Relaxed structures from a DFT study of Ga on Hf's site near the interface of amorphous HfO2 on amorphous InGaZn4O7

They can include metastable forms and reference structures, such as a clean host or a free molecule. Learned potentials proposed many of the starting structures, and made any amorphous part.

A periodic cell (Ga23Hf79In22O314Zn88, charge -1), relaxed in HSE06:
526
Lattice="11 11 0 -11 11 0 0 0 26.5684" pbc="T T T"
O 4.426 8.607 0.07
O -6.616 8.654 0.13
O -0.043 18.133 0.549
O 2.971 6.503 0.608
O -0.035 7.158 0.613
O 2.946 17.518 0.633
In 1.459 2.562 0.844
O -4.212 8.986 0.876
O 6.798 8.992 0.887
O -1.294 9.528 0.892
In 1.457 13.53 0.854
O -1.271 20.519 0.876
Zn 0.163 10.803 1.046
Zn 0.188 21.805 1.026
Zn -3.665 7.111 1.112
Zn -3.659 18.12 1.093
O -4.844 5.557 1.322
Zn 2.86 8.408 1.307
O -4.831 16.563 1.306
Zn -8.159 8.406 1.396
Zn -5.112 12.824 1.401
Zn 5.897 12.8 1.404
O 1.353 4.524 1.475
O 1.863 9.991 1.5
In -3.027 10.542 1.548
O -5.839 11.004 1.508
O 5.146 10.989 1.497
O 1.309 15.498 1.469
O -9.159 9.976 1.602
In 8.002 10.532 1.554
Zn 4.402 6.035 1.917
Zn 4.397 17.038 1.933
O -0.129 1.613 2.007
O -0.139 12.601 2.02
Zn -0.825 7.948 2.22
Zn -7.68 11.096 2.172
Zn 3.318 11.085 2.177
Zn -0.819 18.939 2.183
O 7.817 12.446 2.286
O -3.194 12.455 2.287
Zn -5.45 9.186 2.45
Zn 5.557 9.196 2.45
O -8.378 12.899 2.467
O 2.614 12.886 2.485
O 5.388 14.228 2.588
O -5.611 14.252 2.586
O -2.12 4.13 2.697
Zn -4.101 4.374 2.707
O -2.11 15.13 2.69
Zn -4.092 15.388 2.695
Ga -1.696 2.372 2.756
O -2.573 7.251 2.793
O -6.742 7.842 2.825
O 4.255 7.856 2.788
Ga -1.704 13.369 2.765
O -2.564 18.25 2.776
Zn 1.485 5.201 3.23
Zn 1.478 16.192 3.222
O 3.468 5.482 3.622
O -3.941 9.965 3.556
O 7.061 9.97 3.56
O 3.458 16.466 3.622
Zn 0.99 1.861 3.715
O 0.109 6.492 3.71
Zn 0.982 12.865 3.728
In -7.269 14.241 3.732
In 3.732 14.229 3.739
O 0.113 17.508 3.673
O -0.714 9.159 3.941
O -0.73 20.166 3.931
O -7.009 10.58 4.012
O 3.989 10.581 4.017
In -1.972 5.704 4.137
In -1.964 16.708 4.123
O 1.733 3.548 4.443
Zn -2.795 8.662 4.413
Zn 8.209 8.659 4.396
Zn -5.214 11.23 4.385
Zn 5.786 11.229 4.397
O 1.728 14.55 4.442
O -1.038 1.878 4.491
Ga 3.72 7.163 4.47
O -1.041 12.875 4.497
Ga 3.7 18.134 4.507
O -3.932 4.884 4.629
O 2.217 8.343 4.634
O -3.922 15.887 4.62
O 2.21 19.338 4.63
Zn -0.852 10.936 4.726
Zn 10.139 10.941 4.722
Ga 0.424 7.934 4.808
Ga 0.413 18.945 4.789
O -5.997 13.085 5.033
O 5 13.086 5.05
O -9.719 11.313 5.099
O 1.283 11.314 5.106
Ga -8.259 10.042 5.176
Ga 2.746 10.046 5.19
Zn -4.651 14.375 5.489
Zn 6.348 14.375 5.512
O -2.738 7.195 5.68
O -5.947 7.41 5.697
O 5.062 7.425 5.674
O -2.735 18.196 5.665
Zn 0.993 4.654 5.936
O -1.004 4.942 5.877
Zn 1.007 15.66 5.94
O -0.989 15.948 5.859
Zn -1.457 3.042 6.098
Zn -4.486 6.151 6.098
O -2.088 10.44 6.124
O 8.913 10.448 6.132
Zn -1.451 14.051 6.095
Zn -4.488 17.153 6.081
O 2.246 6.015 6.443
O -4.977 10.862 6.371
O 6.024 10.865 6.38
O 2.275 17.024 6.42
O 0.048 7.931 6.594
O 0.047 18.928 6.579
Ga 1.183 1.336 6.663
Ga 1.189 12.339 6.671
O -3.243 13.429 6.736
Zn -5.643 9.001 6.773
Zn 5.359 9.002 6.775
Zn -6.34 12.297 6.76
Zn 4.665 12.299 6.779
O 7.755 13.427 6.752
O 0.424 2.96 6.936
O -7.655 9.576 6.88
O 3.354 9.586 6.891
Ga -3.316 11.52 6.947
O 0.43 13.965 6.937
O -5.646 15.529 6.891
O 5.36 15.527 6.915
Ga 7.684 11.518 6.964
In -1.551 6.559 7.335
In -1.553 17.561 7.32
Zn -0.835 9.562 7.378
O -8.153 12.159 7.427
O 2.849 12.164 7.44
Zn -0.833 20.559 7.373
Zn 3.681 5.263 7.492
Zn 3.689 16.272 7.511
Zn 1.899 18.545 7.646
O 0.154 0.251 7.737
Zn 1.892 7.535 7.661
O 0.161 11.248 7.738
O -3.364 5.524 8.014
O -3.373 16.53 7.989
O -4.654 8.342 8.368
O 6.341 8.343 8.371
In -4.423 14.662 8.418
In 6.582 14.659 8.444
Ga -8.336 10.439 8.467
Ga 2.672 10.441 8.483
O -5.745 13.016 8.488
O 5.255 13.017 8.509
Zn 0.648 3.886 8.724
O -0.309 5.581 8.748
Zn 0.648 14.881 8.732
O -0.317 16.573 8.724
O -1.603 8.38 8.766
O -3.284 11.255 8.751
O 7.704 11.255 8.769
O -1.609 19.386 8.764
O 1.482 20.045 8.847
O 2.611 4.116 8.922
O 3.512 6.874 8.892
O 1.493 9.042 8.861
O 2.61 15.12 8.939
O 3.508 17.872 8.896
Zn -7.674 13.329 9.209
Zn 3.33 13.333 9.226
Ga 0.256 0.908 9.462
Zn -6.362 8.342 9.48
Zn 4.633 8.346 9.488
Ga 0.268 11.901 9.464
In -4.25 6.452 9.637
O -6.801 10.238 9.597
O 4.204 10.241 9.616
Zn -5.259 11.532 9.611
Zn 5.745 11.536 9.638
In -4.263 17.457 9.614
O -0.297 2.58 9.815
In -3.29 9.335 9.807
In 7.704 9.337 9.82
O -8.947 11.735 9.842
O -0.297 13.569 9.815
O 2.062 11.737 9.857
O -5.63 15.88 10.03
O 5.374 15.882 10.05
In -0.043 8.922 10.31
In -0.054 19.939 10.303
O -0.861 10.848 10.394
O 10.128 10.867 10.412
Zn -2.736 12.342 10.428
O -3.622 14.109 10.383
O 7.382 14.11 10.416
In 3.321 5.479 10.454
Ga -0.716 5.912 10.484
Zn 8.264 12.337 10.46
In 3.327 16.484 10.473
Ga -0.724 16.922 10.457
O -2.561 6.11 10.9
O -4.933 7.978 10.869
O 6.065 7.975 10.872
O -2.569 17.115 10.87
O -6.909 13.06 11.029
O 0.52 7.115 11.107
O -4.094 10.971 11.079
O 6.906 10.971 11.11
O 4.097 13.068 11.052
O 0.522 18.118 11.064
Zn -5.416 14.319 11.348
Zn 5.588 14.332 11.382
O -2.066 8.857 11.495
In -7.668 10.954 11.525
O -2.059 19.862 11.498
In 3.347 10.955 11.553
Zn -2.571 15.258 11.609
Zn -2.571 4.26 11.652
O -0.571 4.545 11.729
O -0.574 15.544 11.69
Zn -0.234 2.617 11.772
Zn -0.232 13.616 11.777
O -9.403 9.778 11.925
O 1.616 9.772 11.942
O 2.3 4.568 12.053
O 3.727 6.873 12.089
O 2.306 15.585 12.079
O 3.722 17.89 12.085
Zn 2.071 7.928 12.223
Zn -1.564 10.607 12.242
Zn 2.061 18.93 12.171
Zn 9.427 10.6 12.279
O -1.917 12.583 12.284
O 9.089 12.581 12.315
Zn -8.241 13.648 12.397
Zn 2.749 13.652 12.39
Zn -2.697 18.381 12.549
Zn -2.674 7.385 12.575
Ga -5.826 7.931 12.585
Ga 5.169 7.932 12.596
O -6.286 9.717 12.581
O 4.73 9.718 12.606
O 1.028 1.803 12.946
Zn -4.628 10.767 12.926
Zn 6.388 10.773 12.974
O 1.029 12.805 12.957
Zn 0.545 5.442 13.109
O -5.856 14.983 13.144
Zn 0.56 16.431 13.062
O 5.154 15.013 13.174
O -4.439 7.023 13.429
O 6.553 7.026 13.428
O -7.276 11.916 13.432
Zn 3.496 5.117 13.547
O 3.721 11.91 13.466
O -2.83 15.079 13.524
O -2.813 4.093 13.57
Zn 3.483 16.094 13.63
Zn -9.937 10.818 13.695
Zn 1.073 10.826 13.702
O 1.424 7.083 13.827
O -4.453 12.598 13.764
O 6.551 12.62 13.793
O -1.43 17.632 13.848
O 1.403 18.094 13.777
O -1.423 6.663 13.912
O -0.784 9.953 13.873
Ga -2.729 13.259 13.856
Ga 8.284 13.265 13.885
O -0.781 20.942 13.914
Zn -4.495 5.079 13.988
Zn -4.524 16.071 13.957
Zn -0.196 8.119 14.345
O -3.83 9.599 14.277
O 7.22 9.597 14.296
O 2.94 3.161 14.414
O 2.952 14.183 14.38
Zn -0.25 19.081 14.356
Zn -6.922 10.246 14.604
Zn 4.062 10.226 14.635
Hf -6.193 13.21 14.649
O -0.068 15.218 14.594
O -0.081 4.253 14.652
O -6.468 8.184 14.715
Hf 4.805 13.231 14.673
O 4.521 8.184 14.755
O 2.181 9.648 14.901
O -8.796 9.688 14.88
Hf 1.098 2.633 14.953
Hf 1.142 13.655 14.971
O -1.686 12.505 15.168
O 9.356 12.552 15.199
O 3.174 5.709 15.348
Hf -1.725 16.215 15.296
Hf -1.703 5.269 15.389
Hf -2.255 10.348 15.352
Hf 8.787 10.275 15.436
O 3.101 16.736 15.444
Hf 2.585 18.696 15.425
Hf 2.609 7.649 15.531
Hf -4.511 7.841 15.534
Hf 6.536 7.841 15.548
O -3.728 5.901 15.625
O -10.008 11.796 15.568
O 1.019 11.814 15.578
O -3.722 16.867 15.571
O -6.231 11.677 16.006
O 4.767 11.7 16.009
O -5.881 14.732 16.004
O 5.081 14.766 16.036
O -2.546 8.365 16.092
O -2.494 19.323 16.133
O -2.797 3.776 16.237
O 0.657 7.936 16.198
O -2.811 14.723 16.198
O 0.666 18.919 16.158
O -3.468 11.464 16.539
O 7.574 11.46 16.544
O -0.748 10.007 16.605
O -0.716 20.963 16.726
O 1.775 3.263 16.761
O 1.832 14.276 16.793
Hf 1.325 10.238 16.87
Hf -9.666 10.264 16.896
Hf 3.387 4.522 16.983
O -5.623 6.584 17.016
O 5.522 6.647 17.033
O -5.121 9.109 17.026
O 5.891 9.151 16.992
O -1.19 16.983 17.042
Hf 3.367 15.615 17.131
O -1.17 6.06 17.167
O -8.062 8.783 17.166
O 2.946 8.849 17.202
Hf -2.282 13.063 17.24
Hf 8.744 13.078 17.211
Hf -4.416 4.699 17.373
Hf -0.975 8.074 17.406
Hf -4.371 15.757 17.357
Hf -0.825 18.95 17.525
Hf 5.855 11.092 17.648
Hf -5.149 11.084 17.668
O 3.048 6.291 17.953
O -0.749 14.475 18.034
O -0.774 3.528 18.085
O -9.115 11.732 18.095
O 1.928 11.668 18.087
Hf -6.524 7.944 18.191
Hf 4.517 7.968 18.212
O -0.865 1.05 18.317
O -0.847 12.007 18.298
O 7.178 13.798 18.256
O -3.741 13.895 18.337
O 2.959 17.235 18.304
O -6.114 15.328 18.421
Hf 0.893 2.375 18.544
Hf 0.903 13.277 18.506
O 4.862 15.254 18.503
O -3.336 5.757 18.732
O 0.309 9.285 18.664
O -3.262 16.803 18.711
O 0.503 20.253 18.682
O -2.274 8.683 18.901
O -2.17 19.669 18.947
O -6.281 9.918 18.983
O 4.77 9.909 18.965
O -3.496 11.325 19.006
O 7.463 11.254 19.01
O 2.349 3.911 19.085
Hf -1.404 16.084 19.149
O -5.907 12.532 19.177
O 5.071 12.498 19.225
O 2.291 14.807 19.184
O 0.165 17.64 19.16
Hf -1.483 5.06 19.272
O 0.576 6.699 19.545
Hf -1.626 10.602 19.589
Hf 9.326 10.638 19.579
Ga 2.25 5.86 19.651
O -5.375 7.442 19.839
O 5.733 7.445 19.818
Hf -6.813 14.325 20.024
Hf 1.812 16.691 20.043
Hf 4.141 14.224 20.097
O -2.495 3.589 20.332
O 3.012 7.629 20.286
Hf -3.357 7.739 20.305
Hf -3.783 13.019 20.326
Hf 7.131 12.972 20.258
Hf -3.285 18.7 20.31
Hf 1.106 8.617 20.357
O -2.324 14.609 20.383
O 0.544 2.099 20.536
Hf -6.636 11.065 20.547
O 0.636 12.96 20.51
Hf 1.153 19.939 20.496
O 2.402 10.235 20.579
O -8.596 10.47 20.614
Hf 4.341 10.956 20.559
O 2.734 18.606 20.585
O -0.039 15.639 20.745
O 8.904 12.132 20.85
O -0.359 4.581 20.941
O -2.008 6.485 20.88
O -2.015 12.108 20.867
O -2.012 17.362 20.931
O -0.111 10.274 21.043
O -0.145 21.438 21.046
O 3.496 5.109 21.076
O -7.675 12.795 21.11
O 5.846 14.393 21.127
O -5.113 14.474 21.069
O 3.29 12.638 21.169
O 3.521 15.992 21.155
O -2.667 9.521 21.286
O 8.36 9.536 21.301
O 6.136 11.525 21.44
O -4.849 11.556 21.434
Hf 4.701 7.4 21.626
Hf -0.962 13.718 21.556
Hf -1.144 2.768 21.656
Hf -6.329 7.434 21.666
Hf 1.566 11.632 21.823
Hf -9.438 11.912 21.831
O 4.735 9.445 21.894
O -6.303 9.489 21.871
O -0.07 19.004 22.04
O -0.073 7.993 22.121
O -4.316 8.004 22.173
O 6.734 7.99 22.155
O 1.388 16.979 22.293
Hf -0.782 5.877 22.432
Hf -0.774 16.863 22.437
O 1.31 5.968 22.47
O -5.337 5.899 22.634
O 5.733 5.905 22.616
Hf 6.616 10.044 22.702
Hf -4.441 10.067 22.728
O -3.213 13.536 22.654
O 7.866 13.578 22.71
Hf -1.124 9.856 22.847
O 1.683 3.208 22.932
O -9.432 9.716 22.939
Hf 9.903 9.908 22.853
O -0.154 12.136 22.939
O -0.174 1.173 22.997
Hf 2.833 4.725 23.018
O 1.645 9.725 23.031
O 1.754 14.334 23.021
Hf -4.513 15.087 22.96
Hf 6.522 15.104 22.954
Hf 2.98 15.751 23.128
O -0.708 14.923 23.188
O -0.749 3.937 23.342
O 3.505 7.312 23.296
O 3.522 18.304 23.336
O -2.791 5.524 23.355
O -2.719 16.501 23.436
Hf 1.484 18.72 23.471
Hf 1.459 7.712 23.552
O -2.733 10.888 23.554
O 8.288 10.923 23.565
O -6.434 14.526 23.589
O 4.615 14.517 23.646
O -8.538 11.974 23.71
O -2.2 8.299 23.837
O 2.341 12.02 23.772
O -2.172 19.321 23.805
Hf -3.899 7.091 24.102
Hf -3.871 18.094 24.078
O -5.288 11.605 24.222
O 5.725 11.622 24.239
Hf 0.472 2.526 24.526
O -5.002 8.901 24.495
O 6.061 8.909 24.477
Hf 0.551 13.479 24.475
O -0.059 17.731 24.485
O -0.061 6.724 24.619
Hf -3.252 12.53 24.619
O -0.201 9.625 24.732
Hf 7.735 12.532 24.663
O -0.198 20.672 24.733
O 2.474 5.67 24.845
Hf -6.961 12.939 24.83
Hf 4.044 12.909 24.842
Hf -9.154 10.477 24.923
O -3.837 14.588 24.948
Zn -1.869 15.148 24.873
O 2.447 16.727 24.857
Zn -1.894 4.17 24.977
Hf 1.842 10.451 24.995
O 7.175 14.627 24.969
O -1.467 13.114 25.079
O -1.493 2.105 25.189
O 5.618 6.132 25.224
O -5.425 6.148 25.253
O 2.165 8.435 25.327
O 2.166 19.477 25.254
Hf -7.1 7.217 25.447
Hf 3.922 7.159 25.395
O 2.358 2.905 25.571
O 2.392 13.906 25.62
Hf -1.156 19.119 25.645
Hf -1.177 8.107 25.694
O 3.663 11.039 25.739
O -0.016 15.113 25.736
O -0.028 4.116 25.84
O -7.355 11.066 25.759
O -2.814 6.951 25.917
O -2.803 18.008 25.906
O 0.827 0.882 26.024
Hf -5.464 10.226 26.044
Hf 5.559 10.198 26.032
O 0.804 11.888 26.041
Zn -5.091 15.426 26.244
O -3.74 11.425 26.3
O 7.268 11.409 26.319
Zn 5.887 15.427 26.253
Hf 1.094 5.691 26.399
O -5.913 13.643 26.365
O 5.109 13.62 26.361
Hf 1.083 16.651 26.395
